Relaxed surfaces of YAg (Pm-3m)

Miller indices refer to the conventional cell with roughly a = 3.6 Å. A slab's termination, or an adsorbate's site, needn't be the most stable one. Unless it was free, the lattice is the bulk crystal's, which may come from another functional.

A (110) slab (3 Ag and 3 Y atoms), relaxed in RPBE:
6
Lattice="3.6875 0 0 0 5.2149 0 0 0 20.5149" pbc="T T F"
Y 0 2.607 7.694
Ag 1.844 0 7.807
Y 0 0 10.257
Ag 1.844 2.607 10.257
Ag 1.844 0 12.708
Y 0 2.607 12.821

A (110) slab with CO added as an adsorbate (6 Ag, 1 C, 1 O and 6 Y atoms), relaxed in RPBE with the first 8 atoms held:
14
Lattice="3.6875 5.2149 0 -3.6875 5.2149 0 0 0 20.5149" pbc="T T F"
Y 0 2.607 6.444
Y 0 7.822 6.444
Ag -1.844 5.215 6.557
Ag 1.844 5.215 6.557
Y 0 0 9.007
Ag -1.844 2.607 9.007
Ag 1.844 2.607 9.007
Y 0 5.215 9.007
Ag 1.829 5.278 11.409
Ag -1.79 5.219 11.477
Y -0.06 7.832 11.674
Y 0.017 2.644 11.785
C -1.734 7.259 13.085
O 0.902 2.011 13.772

A (110) slab with CO added as an adsorbate (6 Ag, 1 C, 1 O and 6 Y atoms), relaxed in RPBE with the first 8 atoms held:
14
Lattice="3.6875 5.2149 0 -3.6875 5.2149 0 0 0 20.5149" pbc="T T F"
Y 0 2.607 6.444
Y 0 7.822 6.444
Ag -1.844 5.215 6.557
Ag 1.844 5.215 6.557
Y 0 0 9.007
Ag -1.844 2.607 9.007
Ag 1.844 2.607 9.007
Y 0 5.215 9.007
Ag -1.482 5.434 11.547
Ag 1.482 5.434 11.547
Y 0 2.431 11.601
Y 0 8.2 11.745
C 0 0.338 12.595
O 0 9.716 13.345
